Relaxed point defects in NbTeS3Rb3 (P1)

Each is one defect in a periodic cell, named by the atoms that it adds and removes. Nearby atoms may have rearranged, and its site needn't be the most stable one. Unless it was free, the lattice is the bulk crystal's, which may come from another functional.

One interstitial Rb atom (Nb8Rb25S24Te8, charge +1), loosely relaxed in r2SCAN+rVV10:
65
Lattice="-9.7377 -0.1311 9.7899 -9.9439 0.1161 -9.7805 -9.5445 -11.3658 0.0031" pbc="T T T"
Te -10.174 0.037 -8.946
S -16.819 -5.069 -6.978
Rb -13.916 -3.192 -6.84
Rb -13.893 -7.889 -6.711
Rb -17.526 -11.007 -6.099
S -11.31 -1.585 -5.431
S -21.134 -9.13 -5.241
Nb -16.589 -5.693 -4.784
Nb -22.068 -11.157 -4.724
S -17.476 -7.78 -4.511
S -14.372 -5.656 -4.172
S -7.935 -3.689 -4.244
Rb -10.888 -5.877 -4.049
S -17.671 -4.178 -3.464
Rb -14.682 -8.947 -2.982
Rb -5.094 -2.323 -2.915
Rb -14.813 -2.441 -2.783
Te -7.88 -0.024 -2.74
S -12.323 -11.333 -2.468
S -22.222 -11.283 -2.449
Rb -10.442 -2.446 -2.252
Rb -19.871 -8.802 -2.104
Rb -10.075 -8.912 -1.904
Rb -6.262 -5.605 -0.777
S -9.741 -5.708 -0.741
S -19.591 -5.573 -0.679
Rb -16.018 -5.603 -0.731
S -12.899 -7.672 -0.459
S -12.943 -3.853 -0.416
S -22.581 -7.709 -0.27
Nb -27.076 -11.349 -0.184
Nb -17.261 -11.326 -0.17
Nb -11.842 -5.764 0.176
Nb -21.687 -5.667 0.237
Te -16.16 -9.05 0.45
Te -26.011 -9.088 0.579
Te -16.226 -2.082 0.647
Te -6.378 -2.075 0.563
Rb -23.028 -11.12 0.746
Rb -13.19 -11.086 0.789
Te -19.614 -11.363 0.944
Rb -9.591 -3.411 1.643
Rb -19.324 -7.878 1.792
Rb -9.143 -7.804 2.278
Rb -18.972 -3.507 2.383
S -11.637 -5.737 2.467
S -21.469 -5.591 2.529
S -16.659 -6.043 2.741
Rb -13.857 -7.954 3.017
Rb -13.867 -3.391 3.002
Rb -17.406 -9.799 3.89
Rb -7.637 -2.007 4.032
S -14.276 -0.094 4.101
S -14.262 -11.368 4.162
S -20.758 -9.389 4.544
S -11.037 -1.961 4.487
Nb -16.537 -5.716 5.004
Nb -21.733 -11.414 5.066
S -14.328 -5.58 5.642
Rb -10.88 -5.728 5.719
S -17.456 -7.469 6.136
Rb -14.503 -8.886 6.963
Te -7.682 -0.126 7.004
Rb -10.29 -2.588 7.809
S -12.987 -4.023 9.295

One interstitial Nb atom (Nb9Rb24S24Te8, charge +5), relaxed in r2SCAN+rVV10:
65
Lattice="-9.7377 -0.1311 9.7899 -9.9439 0.1161 -9.7805 -9.5445 -11.3658 0.0031" pbc="T T T"
Te -10.255 0.035 -9.063
Rb -12.517 -2.381 -8.114
Rb -13.942 -7.954 -6.814
S -14.796 -4.531 -6.849
Rb -17.678 -10.992 -6.086
S -14.47 -0.64 -5.794
S -21.216 -9.342 -5.376
S -17.273 -7.064 -5.231
S -10.859 -1.639 -5.22
Nb -16.094 -5.188 -4.951
S -17.276 -3.039 -4.863
Nb -12.323 -0.035 -4.704
Rb -10.973 -5.881 -3.985
S -8.069 -4.021 -4.048
S -14.48 -5.521 -3.464
Rb -14.812 -8.857 -2.976
Te -7.781 -0.12 -2.699
S -22.111 -11.33 -2.472
Rb -14.699 -2.365 -2.489
S -3.024 -0.014 -2.348
Rb -19.775 -8.828 -2.168
Rb -10.158 -8.903 -1.973
Rb -10.361 -2.606 -2.026
Rb -6.456 -5.713 -1.017
S -19.503 -5.692 -0.743
S -9.782 -5.676 -0.554
Rb -15.986 -5.548 -0.476
S -13.033 -7.489 -0.428
S -22.409 -8.009 -0.293
Nb -17.313 -11.3 -0.158
Nb -17.577 -0.037 -0.198
S -12.906 -3.679 -0.097
Nb -21.631 -5.909 0.084
Nb -11.89 -5.672 0.35
Te -26.055 -9.136 0.492
Te -16.398 -9.006 0.5
Rb -13.229 -10.567 0.69
Te -6.432 -2.187 0.714
Te -10.164 -0.047 0.699
Te -16.308 -2.06 0.785
Rb -23.069 -11.252 0.936
Rb -9.386 -7.973 2.031
Rb -9.673 -3.376 2.151
Rb -19.249 -7.86 2.254
S -21.583 -5.558 2.384
Rb -18.884 -3.65 2.481
S -11.706 -5.819 2.636
S -16.563 -5.834 2.662
Rb -14.055 -7.949 3.08
Rb -13.989 -3.467 3.15
Nb -5.794 -2.582 3.266
Rb -18.244 -10.832 3.92
S -14.602 -0.099 4.217
S -11.265 -1.793 4.495
S -21.146 -9.324 4.67
Nb -16.654 -5.946 4.937
Nb -22.069 -11.367 5.178
S -17.633 -7.914 5.566
S -14.5 -5.875 5.724
Rb -11.247 -5.847 5.867
Rb -14.887 -2.657 6.75
Rb -14.548 -9.009 6.929
Te -7.592 -0.306 6.999
Rb -10.384 -2.584 7.654
S -13 -4.46 8.854

One interstitial Nb atom (Nb9Rb24S24Te8, charge +3), loosely relaxed in r2SCAN+rVV10:
65
Lattice="-9.7377 -0.1311 9.7899 -9.9439 0.1161 -9.7805 -9.5445 -11.3658 0.0031" pbc="T T T"
Rb -14.02 -7.643 -6.925
S -16.601 -5.169 -6.933
Rb -13.914 -3.061 -6.786
Rb -17.954 -10.826 -6.126
S -20.852 -9.239 -5.384
S -11.24 -1.692 -5.254
Nb -21.899 -11.153 -4.673
Nb -16.552 -5.564 -4.703
S -17.559 -7.551 -4.325
S -14.378 -5.661 -4.06
Rb -20.912 -6.26 -3.978
S -7.963 -4.114 -3.954
Rb -10.93 -5.815 -3.877
S -17.602 -3.84 -3.466
Rb -14.455 -2.409 -3.024
Rb -14.699 -8.87 -2.934
Rb -5.276 -2.364 -2.936
Te -7.801 -0.004 -2.846
S -12.46 -11.327 -2.615
S -22.106 -11.134 -2.397
Rb -19.673 -8.862 -1.972
Rb -9.997 -8.938 -2.047
Rb -10.292 -2.447 -2.049
Nb -18.188 -2.798 -1.341
Rb -6.209 -5.535 -0.789
Rb -15.605 -5.835 -0.722
S -19.373 -4.835 -0.702
S -22.273 -7.348 -0.517
S -9.58 -5.649 -0.55
S -12.863 -3.89 -0.427
Nb -17.227 -11.306 -0.268
S -12.668 -7.674 -0.331
Nb -17.574 -0.207 -0.274
Te -19.98 -1.178 0.235
Nb -11.693 -5.712 0.312
Nb -21.519 -5.355 0.261
Te -26.227 -9.209 0.433
Te -16.105 -2.359 0.353
Te -16.142 -9.072 0.51
Te -6.369 -1.998 0.622
Te -19.609 -11.331 0.741
Rb -13.085 -11.028 0.726
Rb -22.998 -11.115 0.825
Rb -9.29 -3.29 2.156
Rb -19.036 -7.859 2.305
Rb -9.026 -7.559 2.314
S -21.341 -5.467 2.519
S -11.573 -5.617 2.616
S -16.341 -5.668 2.661
Rb -18.751 -3.462 2.785
Rb -13.797 -8.002 3.047
Rb -13.85 -3.347 3.016
Rb -17.368 -10.96 3.599
S -24.189 -11.214 4.011
S -11.261 -1.4 3.975
S -14.064 -11.331 4.199
S -21.169 -9.036 4.574
Nb -22.071 -11.112 4.904
Nb -16.429 -5.905 4.935
S -17.366 -7.941 5.418
S -14.283 -5.727 5.789
Rb -11.297 -2.956 6.756
Rb -14.575 -9.011 6.936
Te -7.843 -0.564 6.91
S -13.004 -3.84 9.465

One interstitial Nb atom (Nb9Rb24S24Te8, charge +4, atomic moments summing to 0.8 μB), loosely relaxed in r2SCAN+rVV10:
65
Lattice="-9.7377 -0.1311 9.7899 -9.9439 0.1161 -9.7805 -9.5445 -11.3658 0.0031" pbc="T T T"
Te -10.272 0.026 -9.023
Rb -12.521 -2.417 -8.039
S -14.812 -4.542 -6.93
Rb -13.851 -7.886 -6.839
Rb -17.641 -10.902 -6.085
S -14.545 -0.684 -5.75
S -17.173 -7.204 -5.381
S -21.338 -9.335 -5.303
S -10.88 -1.593 -5.182
Nb -16.103 -5.262 -5.042
S -17.412 -3.197 -4.945
Nb -12.407 -0.052 -4.662
Rb -10.988 -5.869 -4.015
S -8.065 -3.999 -4.011
S -14.518 -5.53 -3.497
Rb -14.82 -8.854 -3.005
Te -7.788 -0.154 -2.705
Rb -14.866 -2.394 -2.504
S -12.656 -0.023 -2.434
S -3 -0.001 -2.353
Rb -19.797 -8.87 -2.171
Rb -10.128 -8.896 -1.963
Rb -10.394 -2.609 -2.012
S -19.427 -5.726 -0.862
Rb -6.395 -5.68 -0.949
S -9.783 -5.686 -0.544
Rb -15.98 -5.523 -0.484
S -13.012 -7.542 -0.423
S -22.365 -7.982 -0.296
Nb -27.126 -11.329 -0.15
Nb -17.321 -11.318 -0.164
S -12.94 -3.732 -0.164
Nb -21.52 -5.901 0.064
Nb -11.904 -5.697 0.336
Te -16.376 -9.022 0.454
Te -26.096 -9.052 0.598
Rb -13.245 -10.634 0.692
Te -6.43 -2.201 0.681
Te -10.171 -0.046 0.707
Te -16.283 -1.992 0.799
Rb -23.088 -11.154 0.938
Rb -9.488 -8.014 2.063
Rb -9.693 -3.384 2.112
Rb -19.161 -7.885 2.268
S -21.391 -5.567 2.349
Rb -18.826 -3.544 2.527
S -11.752 -5.801 2.629
S -16.538 -5.773 2.67
Rb -14.095 -7.953 3.083
Rb -13.991 -3.433 3.124
Nb -5.863 -2.628 3.268
Rb -18.209 -10.902 3.95
S -14.579 -0.076 4.221
S -11.267 -1.814 4.494
S -21.101 -9.335 4.659
Nb -16.652 -5.913 4.944
Nb -22.046 -11.366 5.174
S -17.644 -7.886 5.512
S -14.504 -5.877 5.752
Rb -11.252 -5.814 5.867
Rb -14.842 -2.661 6.776
Rb -14.59 -8.984 7.009
Te -7.618 -0.21 7.065
Rb -10.296 -2.561 7.658
S -12.903 -4.428 8.871

One interstitial Nb atom (Nb9Rb24S24Te8, charge +2, atomic moments summing to 0.8 μB), loosely relaxed in r2SCAN+rVV10:
65
Lattice="-9.7377 -0.1311 9.7899 -9.9439 0.1161 -9.7805 -9.5445 -11.3658 0.0031" pbc="T T T"
S -16.608 -5.172 -6.956
Rb -14.046 -7.645 -6.942
Rb -13.905 -3.083 -6.788
Rb -17.935 -10.87 -6.162
S -20.839 -9.241 -5.356
S -11.223 -1.704 -5.249
Nb -21.886 -11.166 -4.672
Nb -16.552 -5.582 -4.718
S -17.543 -7.588 -4.349
S -14.371 -5.641 -4.061
Rb -20.87 -6.2 -3.955
S -7.96 -4.103 -3.979
Rb -10.945 -5.805 -3.894
S -17.633 -3.902 -3.5
Rb -14.527 -2.397 -2.979
Rb -14.705 -8.829 -2.933
Rb -5.262 -2.372 -2.935
Te -7.791 0.013 -2.848
S -12.501 -11.28 -2.615
S -22.104 -11.151 -2.398
Rb -9.976 -8.958 -2.031
Rb -19.684 -8.836 -1.977
Rb -10.276 -2.446 -2.048
Nb -18.174 -2.826 -1.324
Rb -6.169 -5.566 -0.761
S -19.419 -4.936 -0.774
Rb -15.627 -5.763 -0.724
S -9.561 -5.651 -0.564
S -22.333 -7.376 -0.538
S -12.831 -3.885 -0.426
Nb -17.22 -11.291 -0.27
S -12.663 -7.664 -0.335
Nb -17.594 -0.205 -0.274
Nb -21.535 -5.383 0.219
Nb -11.67 -5.709 0.307
Te -26.214 -9.184 0.403
Te -19.945 -1.14 0.383
Te -16.121 -9.06 0.504
Te -16.133 -2.291 0.493
Te -6.367 -1.988 0.614
Te -19.606 -11.32 0.74
Rb -13.073 -11.038 0.716
Rb -23.017 -11.12 0.82
Rb -9.267 -3.276 2.21
Rb -19.041 -7.847 2.275
Rb -9.01 -7.585 2.312
S -21.355 -5.496 2.489
S -11.55 -5.616 2.613
S -16.326 -5.697 2.658
Rb -18.758 -3.514 2.736
Rb -13.767 -8.002 3.047
Rb -13.849 -3.361 3.015
Rb -17.354 -10.944 3.619
S -24.196 -11.176 4.012
S -11.295 -1.4 3.988
S -14.044 -11.333 4.179
S -21.164 -9.022 4.563
Nb -22.085 -11.087 4.906
Nb -16.433 -5.912 4.931
S -17.392 -7.937 5.409
S -14.289 -5.753 5.787
Rb -11.222 -2.839 6.843
Rb -14.612 -9.054 6.927
Te -7.905 -0.591 6.904
S -13.021 -3.853 9.434

S in place of one Rb atom (Nb8Rb23S25Te8, charge +1), loosely relaxed in r2SCAN+rVV10:
64
Lattice="-9.7377 -0.1311 9.7899 -9.9439 0.1161 -9.7805 -9.5445 -11.3658 0.0031" pbc="T T T"
Te -19.752 -11.179 -8.763
S -16.471 -5.567 -7.259
Rb -14.124 -3.253 -7.019
Rb -13.796 -7.758 -6.744
S -19.018 -10.834 -6.395
S -20.606 -9.808 -5.555
Nb -16.648 -5.551 -4.971
S -11.851 -2.363 -4.855
Nb -12.473 -0.203 -4.638
S -17.851 -7.359 -4.299
S -17.696 -3.63 -4.322
S -14.526 -5.636 -4.069
Rb -11.136 -5.714 -3.986
S -7.984 -4.108 -3.857
Rb -14.833 -8.924 -3.134
Rb -5.091 -2.29 -3.062
Te -8.028 -0.049 -3.103
Rb -14.894 -2.482 -2.832
S -22.227 -11.166 -2.438
S -12.221 -11.235 -2.374
Rb -9.952 -8.688 -2.065
Rb -19.818 -8.725 -1.996
Rb -10.307 -2.585 -1.906
Rb -6.152 -5.523 -0.891
Rb -15.988 -5.576 -0.812
S -19.471 -5.566 -0.743
S -9.663 -5.663 -0.599
Nb -17.334 -11.316 -0.502
S -12.806 -7.661 -0.423
S -12.949 -3.898 -0.355
S -22.532 -7.631 -0.304
Nb -26.98 -11.286 -0.089
Nb -21.551 -5.622 0.207
Te -16.276 -9.041 0.255
Nb -11.776 -5.752 0.284
Te -6.425 -2.009 0.346
Te -25.906 -9.032 0.523
Rb -13.299 -10.981 0.673
Te -16.199 -2.035 0.7
Te -10.086 -0.069 0.708
Rb -22.974 -11.042 0.924
Rb -18.965 -7.725 2.165
Rb -9.013 -7.779 2.272
Rb -9.11 -3.465 2.252
S -21.325 -5.459 2.493
S -11.574 -5.769 2.579
S -16.437 -5.429 2.618
Rb -14.042 -7.908 2.896
Rb -18.9 -3.124 2.947
Rb -13.709 -3.322 3.012
Rb -17.666 -11.095 3.701
S -14.096 -11.361 4.166
S -14.257 -0.069 4.188
S -20.76 -9.332 4.519
S -10.973 -1.816 4.528
Nb -16.463 -5.813 4.873
Nb -21.724 -11.326 5.131
S -17.302 -7.912 5.224
S -14.292 -5.732 5.655
Rb -10.795 -5.489 5.784
Rb -14.59 -8.924 6.892
Te -7.758 -0.131 7.151
Rb -10.211 -2.591 7.789
S -12.858 -3.997 9.202

S in place of one Rb atom (Nb8Rb23S25Te8, charge -1), loosely relaxed in r2SCAN+rVV10:
64
Lattice="-9.7377 -0.1311 9.7899 -9.9439 0.1161 -9.7805 -9.5445 -11.3658 0.0031" pbc="T T T"
Te -10.104 -0.007 -8.902
Rb -18.909 -7.947 -7.202
S -16.478 -5.598 -7.193
Rb -13.921 -3.331 -6.775
Rb -8.025 -0.6 -5.954
S -11.265 -1.802 -5.298
S -21.12 -9.25 -5.219
Nb -16.553 -5.535 -4.913
Nb -22.009 -11.297 -4.682
S -17.702 -3.658 -4.294
S -7.966 -3.694 -4.294
S -17.654 -7.359 -4.079
Rb -10.984 -5.748 -4.079
S -14.419 -5.457 -4.043
Rb -14.628 -8.812 -3.181
Rb -5.064 -2.285 -2.864
Rb -14.903 -2.356 -2.791
Te -17.359 -11.247 -2.703
S -22.235 -11.305 -2.423
S -12.293 -11.329 -2.345
Rb -19.926 -8.82 -2.057
Rb -10.376 -2.424 -2.058
Rb -10.005 -8.897 -1.991
S -22.673 -7.297 -0.936
Rb -15.919 -5.65 -0.867
S -9.607 -5.612 -0.818
Rb -5.927 -5.265 -0.827
S -19.422 -5.593 -0.642
S -12.736 -7.698 -0.451
S -12.901 -3.977 -0.477
Nb -17.335 -11.267 -0.138
Te -26.465 -8.53 -0.116
Nb -26.962 -11.273 0.001
Nb -21.578 -5.624 0.131
Nb -11.667 -5.772 0.168
Te -16.135 -9.075 0.56
Te -16.183 -2.124 0.654
Te -6.42 -1.966 0.671
Te -19.771 -11.341 0.806
Rb -13.125 -11.107 0.844
S -25.838 -9.927 1.734
Rb -22.738 -9.213 1.88
Rb -19.105 -3.636 2.209
Rb -18.866 -7.838 2.348
Rb -9.106 -3.534 2.306
S -21.56 -6.002 2.401
S -11.43 -5.761 2.468
S -16.338 -5.616 2.534
Rb -13.621 -3.282 2.822
Rb -13.79 -7.913 3.006
Rb -17.636 -11.404 3.832
S -4.614 -0.145 4.147
S -14.305 -0.221 4.253
S -20.74 -9.509 4.592
S -11.04 -2 4.606
Nb -16.47 -5.625 4.81
Nb -12.216 -0.118 5.178
S -17.489 -7.562 5.476
S -14.328 -5.547 5.655
Rb -10.807 -5.709 5.781
Rb -14.559 -8.972 6.615
Te -17.134 -11.419 7.165
Rb -10.045 -2.552 7.769
S -12.67 -3.745 9.49

S in place of one Rb atom (Nb8Rb23S25Te8, charge -3), loosely relaxed in r2SCAN+rVV10:
64
Lattice="-9.7377 -0.1311 9.7899 -9.9439 0.1161 -9.7805 -9.5445 -11.3658 0.0031" pbc="T T T"
Te -10.379 -0.025 -8.881
S -16.677 -10.728 -7.179
S -16.574 -5.576 -7.199
Rb -18.85 -8.216 -7.099
Rb -14.111 -7.883 -6.942
Rb -13.965 -3.18 -6.906
S -11.525 -1.723 -5.189
S -21.283 -9.091 -5.078
Nb -16.582 -5.527 -4.923
Nb -22.158 -11.166 -4.626
S -17.688 -3.647 -4.28
S -14.395 -5.541 -4.168
S -17.658 -7.345 -4.051
Rb -10.928 -5.964 -4.061
S -7.985 -4.044 -3.897
Rb -14.752 -8.977 -3.149
Rb -5.078 -2.355 -2.969
Te -7.991 -0.067 -2.961
Rb -14.945 -2.343 -2.943
S -22.38 -11.254 -2.358
S -12.326 -11.326 -2.367
Rb -10.55 -2.48 -2.111
Rb -19.941 -8.844 -2.01
Rb -9.838 -8.889 -1.865
Rb -16.007 -5.676 -0.946
Rb -6.206 -5.405 -0.921
S -19.475 -5.684 -0.768
S -9.697 -5.58 -0.806
S -12.818 -7.688 -0.515
Nb -17.401 -11.361 -0.353
S -12.976 -3.973 -0.435
S -22.551 -7.627 -0.313
Te -26.242 -8.642 0.051
Nb -11.745 -5.785 0.176
Nb -21.544 -5.65 0.209
Te -16.293 -9.085 0.34
Te -16.307 -2.391 0.33
Nb -27.065 -11.307 0.469
Te -6.423 -2.013 0.505
Rb -23.378 -11.032 0.796
Rb -13.287 -10.979 0.759
Te -10.208 -0.111 0.802
Rb -19.012 -7.802 2.187
Rb -9.135 -3.518 2.28
S -11.476 -5.811 2.466
S -21.333 -5.524 2.501
S -16.476 -5.496 2.578
Rb -13.755 -3.37 2.84
Rb -13.94 -7.954 2.953
Rb -18.551 -2.695 3.042
Rb -17.721 -11.197 4.03
S -14.275 -11.352 4.133
S -14.196 -0.317 4.226
S -20.85 -9.397 4.545
S -10.957 -1.971 4.613
Nb -16.501 -5.789 4.83
S -17.424 -7.836 5.218
Nb -12.155 -0.089 5.172
S -14.321 -5.689 5.6
Rb -10.816 -5.643 5.76
Rb -14.583 -8.88 6.788
Te -17.052 -11.413 7.404
Rb -9.954 -2.544 7.881
S -12.826 -4.007 9.197

S in place of one Rb atom (Nb8Rb23S25Te8, charge -2, atomic moments summing to 0.6 μB), relaxed in r2SCAN+rVV10:
64
Lattice="-9.7377 -0.1311 9.7899 -9.9439 0.1161 -9.7805 -9.5445 -11.3658 0.0031" pbc="T T T"
Te -10.116 0.093 -8.741
S -16.295 -10.004 -7.385
Rb -18.817 -7.902 -7.315
S -16.466 -5.537 -7.214
Rb -13.909 -3.305 -6.814
Rb -8.058 -1.018 -5.822
S -21.076 -9.261 -5.271
S -11.301 -1.874 -5.265
Nb -16.551 -5.436 -4.937
Nb -21.972 -11.299 -4.716
S -17.633 -3.507 -4.346
S -8.052 -3.903 -4.195
S -17.705 -7.21 -4.081
Rb -11.013 -5.859 -4.096
S -14.414 -5.424 -4.071
Rb -14.669 -8.828 -3.313
Rb -14.85 -2.3 -2.787
Rb -5.062 -2.345 -2.827
Te -17.365 -11.242 -2.688
S -22.184 -11.266 -2.457
S -2.737 0.028 -2.308
Rb -19.914 -8.794 -2.108
Rb -10.381 -2.42 -2.052
Rb -9.97 -8.912 -1.991
S -22.66 -7.285 -0.997
Rb -15.909 -5.635 -0.91
Rb -6.001 -5.306 -0.859
S -9.604 -5.596 -0.824
S -19.419 -5.584 -0.663
S -12.744 -7.667 -0.527
S -12.885 -3.956 -0.503
Nb -17.336 -11.258 -0.114
Nb -11.666 -5.76 0.139
Nb -21.586 -5.619 0.082
Nb -26.851 -11.087 0.509
Te -16.141 -9.052 0.534
Te -16.304 -2.202 0.568
Te -6.414 -1.957 0.675
Rb -13.1 -11.074 0.834
Te -19.761 -11.334 0.862
Rb -23.045 -9.162 1.843
Rb -19.182 -3.657 2.167
Rb -18.939 -7.876 2.265
Rb -9.124 -3.49 2.283
S -21.608 -6.007 2.353
S -11.433 -5.748 2.44
S -16.38 -5.59 2.471
Rb -13.653 -3.27 2.747
Rb -13.768 -7.911 2.946
Rb -17.639 -11.39 4.047
S -4.581 -0.135 4.117
S -14.292 -0.394 4.344
S -20.85 -9.513 4.566
Nb -16.493 -5.717 4.741
S -10.989 -2.035 4.678
S -17.438 -7.727 5.246
Nb -12.214 -0.168 5.221
S -14.345 -5.577 5.574
Rb -10.809 -5.523 5.773
Rb -14.41 -8.908 6.44
Te -16.904 -11.257 7.432
Rb -9.86 -2.405 7.915
Te -16.435 -8.708 9.257
S -12.657 -3.736 9.417

S in place of one Nb atom (Nb7Rb24S25Te8, charge +1), loosely relaxed in r2SCAN+rVV10:
64
Lattice="-9.7377 -0.1311 9.7899 -9.9439 0.1161 -9.7805 -9.5445 -11.3658 0.0031" pbc="T T T"
Te -10.205 -0.044 -8.984
S -16.469 -5.514 -6.935
Rb -13.922 -3.098 -6.814
Rb -13.945 -7.855 -6.742
Rb -17.629 -10.968 -6.132
S -11.229 -1.652 -5.317
S -20.869 -9.154 -5.166
S -16.627 -5.636 -4.934
Nb -21.917 -11.147 -4.679
S -17.548 -7.366 -4.442
S -17.633 -4.044 -4.235
S -7.942 -3.898 -4.169
S -14.763 -5.616 -4.12
Rb -10.753 -5.847 -4.007
Rb -5.114 -2.338 -2.976
Rb -14.705 -8.871 -2.891
Rb -14.834 -2.357 -2.923
Te -17.413 -11.295 -2.786
S -22.203 -11.256 -2.417
S -12.403 -11.266 -2.431
Rb -10.351 -2.453 -2.117
Rb -9.961 -8.899 -1.985
Rb -19.914 -8.817 -1.892
Rb -6.151 -5.607 -0.958
Rb -16.042 -5.579 -0.801
S -19.564 -5.59 -0.667
S -9.618 -5.623 -0.683
S -12.964 -3.938 -0.596
S -12.716 -7.677 -0.389
S -22.67 -7.632 -0.321
Nb -17.265 -11.332 -0.206
Nb -17.56 -0.039 -0.227
Nb -11.741 -5.695 0.185
Nb -21.661 -5.67 0.269
Te -26.083 -9.088 0.469
Te -16.187 -9.067 0.535
Te -6.385 -2.084 0.534
Te -16.171 -2.064 0.626
Rb -23.042 -11.013 0.788
Rb -13.2 -11.046 0.773
Te -10.1 -0.113 0.828
Rb -19.039 -7.786 2.194
Rb -9.219 -7.834 2.168
Rb -18.95 -3.472 2.396
Rb -9.132 -3.41 2.365
S -16.349 -5.644 2.543
S -11.565 -5.589 2.481
S -21.462 -5.602 2.567
Rb -13.767 -7.95 3.018
Rb -13.799 -3.304 2.968
Rb -17.57 -10.849 3.714
S -23.957 -11.37 4.135
S -14.065 -11.284 4.136
S -11.125 -1.805 4.49
S -20.887 -9.303 4.569
Nb -16.465 -5.783 4.814
Nb -21.864 -11.315 5.095
S -17.477 -7.756 5.392
S -14.328 -5.72 5.685
Rb -10.909 -5.905 5.763
Rb -14.643 -9.024 6.847
Te -7.743 -0.342 6.976
Rb -10.423 -2.607 7.718
S -12.951 -4.007 9.346

S in place of one Nb atom (Nb7Rb24S25Te8, charge -3), loosely relaxed in r2SCAN+rVV10:
64
Lattice="-9.7377 -0.1311 9.7899 -9.9439 0.1161 -9.7805 -9.5445 -11.3658 0.0031" pbc="T T T"
Te -10.305 0.027 -9.061
S -16.464 -5.554 -7.226
Rb -13.948 -7.843 -6.766
Rb -13.856 -3.185 -6.785
Rb -17.859 -10.838 -5.973
S -20.961 -9.163 -5.251
S -11.183 -1.672 -5.271
Nb -16.613 -5.673 -4.962
Nb -21.909 -11.17 -4.675
S -17.608 -7.664 -4.446
S -17.867 -3.935 -4.163
S -14.471 -5.578 -4.09
S -7.997 -3.921 -4.024
Rb -20.739 -5.991 -3.929
Rb -10.951 -5.716 -3.938
Rb -14.936 -2.361 -2.979
Rb -5.093 -2.379 -2.875
Rb -14.798 -8.818 -2.795
Te -7.674 -0.064 -2.736
S -22.238 -11.226 -2.425
S -12.463 -11.243 -2.432
Rb -10.011 -8.815 -2.047
Rb -10.333 -2.342 -2.004
Rb -19.438 -8.978 -1.549
Rb -6.126 -5.594 -0.852
Rb -15.99 -5.529 -0.775
S -9.584 -5.588 -0.668
S -19.469 -5.548 -0.655
S -12.956 -3.923 -0.595
Nb -27.212 -11.339 -0.362
S -22.578 -7.628 -0.399
S -12.623 -7.636 -0.369
S -8.145 -0.804 -0.31
Nb -11.701 -5.653 0.212
Nb -21.557 -5.687 0.264
Te -26.138 -9.068 0.39
Te -16.218 -8.732 0.483
Te -16.256 -1.997 0.488
Rb -13.512 -10.966 0.63
Te -6.226 -2.341 0.616
Rb -23.128 -10.922 0.707
Te -10.35 -0.173 1.11
Rb -9.189 -7.784 2.175
Rb -18.98 -7.898 2.352
Rb -18.927 -3.42 2.428
Rb -9.105 -3.362 2.398
S -11.555 -5.562 2.522
S -21.368 -5.637 2.571
S -16.337 -5.45 2.65
Rb -13.879 -7.861 2.933
Rb -13.751 -3.174 2.85
Rb -17.085 -11.085 3.096
S -14.032 -11.397 4.124
S -24.028 -11.335 4.095
S -11.241 -1.79 4.555
S -21.021 -9.208 4.669
Nb -16.454 -5.715 4.9
Nb -21.95 -11.269 5.094
S -17.428 -7.743 5.373
S -14.299 -5.681 5.757
Rb -14.594 -8.958 6.784
Te -7.806 -0.145 6.817
Rb -10.364 -2.594 7.628
S -12.815 -4.004 9.376

S in place of one Nb atom (Nb7Rb24S25Te8, charge -2, atomic moments summing to 0.6 μB), loosely relaxed in r2SCAN+rVV10:
64
Lattice="-9.7377 -0.1311 9.7899 -9.9439 0.1161 -9.7805 -9.5445 -11.3658 0.0031" pbc="T T T"
Te -10.314 0.02 -9.029
S -16.474 -5.489 -7.251
Rb -13.984 -7.819 -6.769
Rb -13.897 -3.135 -6.84
Rb -17.838 -10.868 -5.996
S -20.921 -9.186 -5.18
S -11.155 -1.692 -5.241
Nb -16.613 -5.627 -4.982
Nb -21.888 -11.198 -4.65
S -17.586 -7.626 -4.463
S -17.867 -3.905 -4.16
S -14.472 -5.529 -4.111
S -7.979 -3.95 -4.11
Rb -20.74 -5.952 -3.958
Rb -10.989 -5.665 -3.944
Rb -14.916 -2.363 -2.934
Rb -5.1 -2.413 -2.936
Rb -14.734 -8.752 -2.839
Te -7.577 0.022 -2.763
S -22.201 -11.271 -2.398
S -12.481 -11.262 -2.441
Rb -10.024 -8.832 -2.044
Rb -10.148 -2.311 -1.912
Rb -19.553 -8.947 -1.707
Rb -6.146 -5.651 -0.896
Rb -15.996 -5.556 -0.811
S -9.595 -5.611 -0.67
S -19.503 -5.535 -0.668
S -12.922 -3.891 -0.572
S -22.584 -7.636 -0.391
S -12.664 -7.631 -0.379
Nb -27.196 -11.363 -0.281
S -7.891 -0.408 -0.255
Nb -21.598 -5.671 0.243
Nb -11.709 -5.658 0.211
Te -26.084 -9.104 0.447
Te -16.263 -8.82 0.485
Te -6.418 -2.348 0.523
Te -16.24 -2.031 0.546
Rb -13.527 -11.081 0.616
Rb -23.047 -11.008 0.763
Te -10.18 -0.118 1.089
Rb -9.171 -7.787 2.183
Rb -19.064 -7.884 2.307
Rb -18.934 -3.46 2.408
S -21.421 -5.608 2.543
S -11.567 -5.591 2.519
Rb -9.154 -3.366 2.466
S -16.357 -5.582 2.585
Rb -13.821 -7.95 2.932
Rb -13.81 -3.263 2.919
Rb -17.177 -10.948 3.41
S -14.013 -11.398 4.127
S -24.056 -11.338 4.102
S -11.251 -1.746 4.488
S -21.06 -9.19 4.658
Nb -16.467 -5.787 4.844
Nb -21.978 -11.256 5.086
S -17.438 -7.799 5.372
S -14.312 -5.724 5.69
Rb -14.574 -8.992 6.824
Te -7.778 -0.175 6.906
Rb -10.389 -2.576 7.612
S -12.883 -4.006 9.335
